Relaxed structures: R-3m KTbS2(0001) on P63/mmc MoTe2(0001)

6 cells of KTbS2(0001) on 8 of MoTe2(0001), with [1-100] along [11-20]; the film is strained by +1.4% and +1.4% in the plane and −0.9% along its normal. The learned potential PET-MAD placed the film on the substrate, for up to three pairs of terminations. DFT then relaxed up to 6 Å on each side of the interface, with the rest of the substrate held and the rest of the film rigid, and the same atoms of each slab alone.

The interface (18 K, 32 Mo, 36 S, 18 Tb and 64 Te atoms), relaxed in r2SCAN+rVV10:
168
Lattice="7.0916 0 0 0 12.2831 0 0 0 64" pbc="T T F"
Te 1.768 1.024 7.542
Te 5.314 1.024 7.542
Te 3.541 4.094 7.542
Te 7.087 4.094 7.542
Te 1.768 7.165 7.542
Te 5.314 7.165 7.542
Te 3.541 10.236 7.542
Te 7.087 10.236 7.542
Mo 3.539 2.048 9.331
Mo 7.085 2.048 9.331
Mo 1.766 5.119 9.331
Mo 5.312 5.119 9.331
Mo 3.539 8.19 9.331
Mo 7.085 8.19 9.331
Mo 1.766 11.26 9.331
Mo 5.312 11.26 9.331
Te 1.767 1.024 11.125
Te 5.313 1.024 11.125
Te 3.54 4.094 11.125
Te 7.086 4.094 11.125
Te 1.767 7.165 11.125
Te 5.313 7.165 11.125
Te 3.54 10.236 11.125
Te 7.086 10.236 11.125
Te 0 2.047 14.603
Te 3.546 2.047 14.603
Te 1.773 5.118 14.603
Te 5.319 5.118 14.603
Te 0 8.189 14.603
Te 3.546 8.189 14.603
Te 1.773 11.259 14.603
Te 5.319 11.259 14.603
Mo 1.773 1.024 16.398
Mo 5.319 1.024 16.398
Mo 0 4.094 16.398
Mo 3.546 4.094 16.398
Mo 1.773 7.165 16.398
Mo 5.319 7.165 16.398
Mo 0 10.236 16.398
Mo 3.546 10.236 16.398
Te 0 2.047 18.194
Te 3.546 2.047 18.194
Te 1.773 5.118 18.194
Te 5.319 5.118 18.194
Te 0 8.189 18.194
Te 3.546 8.189 18.194
Te 1.773 11.259 18.194
Te 5.319 11.259 18.194
Te 1.773 1.024 21.723
Te 5.319 1.024 21.723
Te 0 4.094 21.723
Te 3.546 4.094 21.723
Te 1.773 7.165 21.723
Te 5.319 7.165 21.723
Te 0 10.236 21.723
Te 3.546 10.236 21.723
Mo 0 2.047 23.518
Mo 3.546 2.047 23.518
Mo 1.773 5.118 23.518
Mo 5.319 5.118 23.518
Mo 0 8.189 23.518
Mo 3.546 8.189 23.518
Mo 1.773 11.259 23.518
Mo 5.319 11.259 23.518
Te 1.773 1.024 25.313
Te 5.319 1.024 25.313
Te 0 4.094 25.313
Te 3.546 4.094 25.313
Te 1.773 7.165 25.313
Te 5.319 7.165 25.313
Te 0 10.236 25.313
Te 3.546 10.236 25.313
Te 0.001 2.029 28.775
Te 3.566 2.029 28.764
Te 1.795 5.106 28.788
Te 5.332 5.117 28.766
Te 0.01 8.172 28.8
Te 3.567 8.173 28.79
Te 1.792 11.237 28.799
Te 5.333 11.232 28.779
Mo 1.795 1.031 30.563
Mo 5.317 0.988 30.573
Mo 3.59 4.066 30.567
Mo 7.084 4.086 30.561
Mo 5.325 7.139 30.595
Mo 1.798 7.162 30.584
Mo 0 10.224 30.589
Mo 3.582 10.211 30.591
Te 7.087 2.036 32.331
Te 1.798 5.079 32.321
Te 1.796 11.268 32.339
Te 3.565 2.033 32.37
Te 5.336 5.095 32.388
Te 0.015 8.168 32.376
Te 3.562 8.171 32.396
Te 5.334 11.246 32.398
K 1.364 1.875 35.554
K 1.242 6.034 35.589
K 1.249 10.036 35.571
S 6.054 1.887 37.409
S 2.472 3.948 37.397
S 6.029 5.991 37.447
S 2.467 8.032 37.426
S 6.033 10.069 37.443
S 2.474 12.107 37.401
Tb 3.698 1.888 38.826
Tb 3.685 5.982 38.849
Tb 3.688 10.077 38.849
Tb 0.099 3.932 38.879
Tb 0.093 8.031 38.91
Tb 0.1 12.126 38.881
S 1.324 1.888 40.335
S 4.832 3.927 40.337
S 4.834 12.132 40.338
S 1.314 5.976 40.352
S 4.826 8.029 40.356
S 1.315 10.082 40.354
K 6.029 1.888 42.465
K 2.483 3.935 42.465
K 6.029 5.982 42.465
K 2.483 8.03 42.465
K 6.029 10.077 42.465
K 2.483 12.124 42.465
S 3.664 1.889 44.602
S 0.119 3.936 44.602
S 3.664 5.983 44.602
S 0.119 8.03 44.602
S 3.664 10.077 44.602
S 0.119 12.124 44.602
Tb 1.302 1.888 46.071
Tb 4.848 3.935 46.071
Tb 1.302 5.983 46.071
Tb 4.848 8.03 46.071
Tb 1.302 10.077 46.071
Tb 4.848 12.124 46.071
S 6.029 1.887 47.54
S 2.483 3.935 47.54
S 6.029 5.982 47.54
S 2.483 8.029 47.54
S 6.029 10.076 47.54
S 2.483 12.123 47.54
K 3.665 1.888 49.678
K 0.119 3.935 49.678
K 3.665 5.982 49.678
K 0.119 8.03 49.678
K 3.665 10.077 49.678
K 0.119 12.124 49.678
S 1.279 1.889 51.797
S 4.866 3.936 51.796
S 1.279 5.983 51.797
S 4.866 8.03 51.796
S 1.279 10.078 51.797
S 4.866 12.124 51.796
Tb 2.506 3.933 53.228
Tb 2.506 8.027 53.228
Tb 2.506 12.121 53.228
Tb 6.004 1.883 53.289
Tb 6.004 5.978 53.289
Tb 6.004 10.072 53.289
S 3.653 1.888 54.692
S 0.136 3.934 54.736
S 3.653 5.983 54.692
S 0.136 8.028 54.736
S 3.653 10.077 54.692
S 0.136 12.123 54.736
K 1.331 1.885 56.552
K 1.331 5.979 56.552
K 1.331 10.073 56.552

The strained slab of R-3m KTbS2(0001) alone (18 K, 36 S and 18 Tb atoms), relaxed in r2SCAN+rVV10:
72
Lattice="7.0916 0 0 0 12.2831 0 0 0 34.56" pbc="T T F"
K 1.275 1.886 6.807
K 1.277 5.981 6.807
K 1.276 10.075 6.807
S 6.044 1.886 8.633
S 2.474 3.933 8.59
S 6.045 5.981 8.632
S 2.474 8.028 8.59
S 6.044 10.075 8.632
S 2.474 12.122 8.591
Tb 3.697 1.886 10.051
Tb 0.1 3.933 10.105
Tb 3.698 5.98 10.05
Tb 0.1 8.028 10.105
Tb 3.697 10.075 10.051
Tb 0.1 12.122 10.106
S 1.327 1.887 11.546
S 4.832 3.934 11.542
S 1.328 5.981 11.546
S 4.832 8.028 11.542
S 1.328 10.075 11.546
S 4.832 12.122 11.543
K 6.035 1.887 13.672
K 2.489 3.934 13.672
K 6.035 5.981 13.672
K 2.489 8.029 13.672
K 6.035 10.076 13.672
K 2.489 12.123 13.672
S 3.67 1.888 15.81
S 0.124 3.935 15.81
S 3.67 5.982 15.81
S 0.124 8.029 15.81
S 3.67 10.076 15.81
S 0.124 12.123 15.81
Tb 1.308 1.887 17.279
Tb 4.854 3.935 17.279
Tb 1.308 5.982 17.279
Tb 4.854 8.029 17.279
Tb 1.308 10.076 17.279
Tb 4.854 12.123 17.279
S 6.035 1.887 18.748
S 2.489 3.934 18.748
S 6.035 5.981 18.748
S 2.489 8.028 18.748
S 6.035 10.075 18.748
S 2.489 12.123 18.748
K 3.671 1.887 20.886
K 0.125 3.934 20.886
K 3.671 5.981 20.886
K 0.125 8.029 20.886
K 3.671 10.076 20.886
K 0.125 12.123 20.886
S 1.285 1.888 23.005
S 4.872 3.935 23.004
S 1.285 5.982 23.005
S 4.872 8.029 23.004
S 1.285 10.077 23.005
S 4.872 12.123 23.004
Tb 2.512 3.932 24.436
Tb 2.512 8.026 24.436
Tb 2.512 12.12 24.436
Tb 6.01 1.883 24.497
Tb 6.01 5.977 24.497
Tb 6.01 10.071 24.497
S 3.659 1.887 25.9
S 0.141 3.933 25.944
S 3.659 5.982 25.9
S 0.141 8.027 25.944
S 3.659 10.076 25.9
S 0.141 12.122 25.944
K 1.336 1.884 27.759
K 1.336 5.978 27.759
K 1.336 10.072 27.759
